Relaxed structures: Tl3InGa2C3

Films of Tl3InGa2C3 with (10-10) faces were cut to different thicknesses. Each has the bulk's composition, and bare surfaces. Indices refer to the conventional cell of the ordered crystal (P-62m). On the hexagonal axes of the simpler crystal in which Ga and In aren't told apart, (10-10) is of the type {11-20}. The in-plane lattice was held at the bulk's, and all atoms relaxed.

The (10-10) surface of Tl3InGa2C3 (P-62m), 5.3 Å film, relaxed in PBEsol (GPAW):
9
Lattice="6.1712 0 0 0 5.1215 0 0 0 16.8055" pbc="T T F"
Tl 3.164 2.561 5.809
C 2.395 0 6.321
Ga 0.554 0 6.928
In 3.24 0 8.403
C 5.393 0 8.403
Tl 0.743 2.561 8.403
Ga 0.554 0 9.877
C 2.395 0 10.484
Tl 3.164 2.561 10.997

The (10-10) surface of Tl3InGa2C3 (P-62m), 10.7 Å film, relaxed in PBEsol (GPAW):
18
Lattice="6.1712 0 0 0 5.1215 0 0 0 22.15" pbc="T T F"
Tl 2.765 2.561 5.628
C 2.225 0 6.281
Ga 0.47 0 7.079
In 3.202 0 8.292
C 5.328 0 8.478
Tl 1.104 2.561 8.657
Tl 4.283 2.561 10.137
C 2.113 0 10.214
Ga 0.111 0 10.265
Ga 3.196 0 11.885
C 5.198 0 11.936
Tl 1.197 2.561 12.013
Tl 4.19 2.561 13.493
C 2.242 0 13.672
In 0.116 0 13.858
Ga 3.556 0 15.071
C 5.31 0 15.869
Tl 5.85 2.561 16.522

The (10-10) surface of Tl3InGa2C3 (P-62m), 16.0 Å film, relaxed in PBEsol (GPAW):
27
Lattice="6.1712 0 0 0 5.1215 0 0 0 27.4946" pbc="T T F"
Tl 2.823 2.561 5.717
C 2.236 0 6.297
Ga 0.455 0 7.036
In 3.173 0 8.338
C 5.307 0 8.434
Tl 0.971 2.561 8.596
Ga 0.079 0 10.221
C 2.082 0 10.25
Tl 4.191 2.561 10.258
C 5.141 0 11.868
Tl 1.139 2.561 11.937
Ga 3.144 0 11.955
In 0.063 0 13.747
C 2.244 0 13.747
Tl 4.094 2.561 13.747
Ga 3.144 0 15.539
C 5.141 0 15.627
Tl 1.139 2.561 15.557
C 2.082 0 17.245
Tl 4.191 2.561 17.237
Ga 0.079 0 17.274
Tl 0.971 2.561 18.899
C 5.307 0 19.061
In 3.173 0 19.157
Ga 0.455 0 20.459
C 2.236 0 21.198
Tl 2.823 2.561 21.778

The (10-10) surface of Tl3InGa2C3 (P-62m), 21.4 Å film, relaxed in PBEsol (GPAW):
36
Lattice="6.1712 0 0 0 5.1215 0 0 0 32.8391" pbc="T T F"
Tl 2.738 2.561 5.695
C 2.225 0 6.283
Ga 0.452 0 7.049
In 3.171 0 8.321
C 5.302 0 8.443
Tl 0.979 2.561 8.63
Ga 0.072 0 10.232
C 2.075 0 10.231
Tl 4.18 2.561 10.263
Ga 3.135 0 11.938
C 5.136 0 11.881
Tl 1.121 2.561 11.989
C 2.222 0 13.722
Tl 4.073 2.561 13.738
In 0.043 0 13.777
Ga 3.121 0 15.511
Tl 1.126 2.561 15.645
C 5.115 0 15.652
C 2.029 0 17.187
Tl 4.212 2.561 17.194
Ga 0.035 0 17.329
In 3.129 0 19.062
C 5.308 0 19.117
Tl 0.988 2.561 19.101
Ga 0.049 0 20.902
Tl 4.207 2.561 20.85
C 2.05 0 20.959
Ga 3.157 0 22.607
C 5.161 0 22.608
Tl 1.095 2.561 22.577
Tl 4.065 2.561 24.209
C 2.216 0 24.396
In 0.085 0 24.518
Ga 3.537 0 25.79
C 5.31 0 26.557
Tl 5.823 2.561 27.144
